Relaxed crystal structures

TiCoNi2 (Cmcm), relaxed in r2SCAN:
{"group": "Cmcm", "cell": {"a": 5.013, "b": 8.857, "c": 8.25}, "sites": [["Ti", "4a", 0, 0, 0], ["Ti", "4c", 0, 0.3385, 0.25], ["Co", "4b", 0, 0.5, 0], ["Co", "4c", 0, 0.8307, 0.25], ["Ni", "8d", 0.25, 0.25, 0], ["Ni", "8g", 0.2591, 0.0906, 0.25]]}
